Relaxed structures from a DFT study of the aqueous cleavage of the Si-N bond of Si(OH)3-NH2 (a cluster model of silicon nitride) by H2F3⁻; 3 further explicit waters

They can include metastable forms and fragments. Learned potentials proposed many of the starting structures.

The reactants' complex (3 F, 13 H, 1 N, 6 O and 1 Si atoms, charge -1, singlet), relaxed in B3LYP-D4 in a continuum of water:
24
pbc="F F F"
O 1.396 -1.065 2.075
Si 0.444 0.037 1.373
O -0.312 0.853 2.545
O 1.156 1.015 0.304
N -0.804 -0.883 0.418
F 0.619 -2.137 -1.454
F -1.295 1.463 -2.699
F -2.382 1.088 -0.696
O -2.085 2.548 1.497
O 1.156 0.291 -2.218
O 2.483 -2.653 0.245
H 1.89 -1.682 1.457
H -0.96 1.553 2.242
H 1.211 0.772 -0.675
H -1.485 -0.231 -0.035
H -0.338 -1.448 -0.352
H -1.343 -1.537 0.997
H -1.8 1.306 -1.785
H -1.707 3.414 1.277
H -2.242 2.102 0.626
H 0.962 -0.673 -2.052
H 0.303 0.679 -2.506
H 1.81 -2.498 -0.483
H 3.322 -2.313 -0.101

The products' complex (3 F, 13 H, 1 N, 6 O and 1 Si atoms, charge -1, singlet), relaxed in B3LYP-D4 in a continuum of water:
24
pbc="F F F"
O 1.269 0.551 1.344
Si 2.152 -0.713 0.804
O 2.556 -0.561 -0.754
O 1.463 -2.117 1.215
N -1.421 -0.759 -1.45
F 0.844 0.431 -2.3
F 3.554 -0.719 1.606
F -0.974 -2.34 0.661
O -1.375 -0.185 2.161
O 0.379 2.244 -0.53
O -2.275 1.551 0.159
H -0.526 -0.379 -1.849
H 1.882 -0.182 -1.413
H 0.479 -2.248 0.99
H -1.982 -1.194 -2.187
H -1.226 -1.453 -0.68
H -1.938 0.037 -1.032
H 1.007 1.264 0.697
H -1.338 -1.034 1.652
H -0.458 0.148 2.076
H 0.827 3.084 -0.708
H 0.567 1.647 -1.312
H -1.413 1.952 -0.08
H -2.055 0.976 0.93

An intermediate (3 F, 13 H, 1 N, 6 O and 1 Si atoms, charge -1, singlet), relaxed in B3LYP-D4 in a continuum of water:
24
pbc="F F F"
O 1.813 -0.741 2.567
Si 0.849 -0.101 1.36
O -0.705 -0.661 1.156
O 1.324 1.27 0.55
N 0.135 1.085 2.748
F 1.503 -1.17 0.175
F -1.992 -0.078 -2.502
F -0.133 0.826 -3.501
O -2.498 1.137 -0.098
O 2.117 0.496 -2.022
O -1.386 -2.2 -0.996
H 2.398 -1.451 2.266
H -0.845 -1.299 0.413
H 1.663 1.116 -0.36
H 0.863 1.671 3.165
H -0.579 1.719 2.376
H -0.302 0.564 3.514
H -1.01 0.402 -3.034
H -2.371 0.767 -0.998
H -1.91 0.578 0.453
H 1.31 0.602 -2.575
H 2.023 -0.383 -1.617
H -1.599 -1.46 -1.616
H -0.667 -2.688 -1.423
